Relaxed point defects in Li3Tm4Te8 (P-3m1)

Each is one defect in a periodic cell, named by the atoms that it adds and removes. Nearby atoms may have rearranged, and its site needn't be the most stable one. Unless it was free, the lattice is the bulk crystal's, which may come from another functional.

One Te vacancy (Li12Te31Tm16), relaxed in r2SCAN+rVV10:
59
Lattice="-4.2047 7.2827 -7.0641 0 0 -14.1282 -21.0234 7.2827 -14.1282" pbc="T T T"
Tm -25.208 14.538 -31.797
Te -21.043 12.151 -29.944
Li -18.904 10.943 -28.264
Te -16.833 9.716 -26.557
Te -21.068 9.746 -26.51
Tm -16.823 7.287 -24.738
Tm -18.936 10.929 -24.73
Te -12.62 4.855 -22.956
Te -14.689 8.513 -22.975
Te -21.079 12.173 -22.983
Te -18.912 8.495 -22.931
Te -10.534 8.492 -22.946
Li -16.594 7.405 -21.302
Li -10.516 3.708 -21.189
Li -8.465 7.261 -21.189
Li -18.922 10.933 -21.203
Li -14.725 10.906 -21.212
Li -23.118 10.933 -21.146
Te -10.513 6.086 -19.468
Te -6.304 6.064 -19.453
Te -16.838 9.663 -19.469
Te -12.606 9.722 -19.454
Te -23.128 13.354 -19.468
Te -14.776 6.089 -19.441
Te -21.029 9.665 -19.432
Tm -6.305 3.643 -17.658
Tm -10.523 3.653 -17.683
Tm -2.12 3.67 -17.673
Tm -12.579 7.294 -17.675
Tm -8.414 7.254 -17.663
Tm -18.939 10.916 -17.659
Tm -16.601 7.42 -17.516
Te -12.622 4.859 -15.89
Te -4.195 4.855 -15.852
Te -18.91 8.436 -15.943
Te -10.499 8.503 -15.886
Te -2.209 1.236 -15.834
Te -8.419 4.848 -15.848
Te -14.612 8.542 -15.793
Li -2.098 3.467 -14.211
Li -6.333 3.638 -14.133
Li -16.831 7.276 -14.082
Li -8.457 7.256 -14.123
Te -4.167 2.462 -12.407
Te -14.733 6.054 -12.397
Te -10.529 6.053 -12.419
Te -6.27 6.096 -12.369
Te -12.614 9.721 -12.391
Tm -10.49 3.667 -10.603
Tm -6.294 3.656 -10.603
Tm -12.618 7.274 -10.628
Tm -8.461 7.278 -10.623
Tm -2.108 3.379 -10.449
Te -4.135 4.876 -8.881
Te -8.404 4.862 -8.788
Te -2.08 1.1 -8.725
Li -6.322 3.634 -7.061
Te -4.215 2.433 -5.361
Tm -0.196 0.108 -3.385
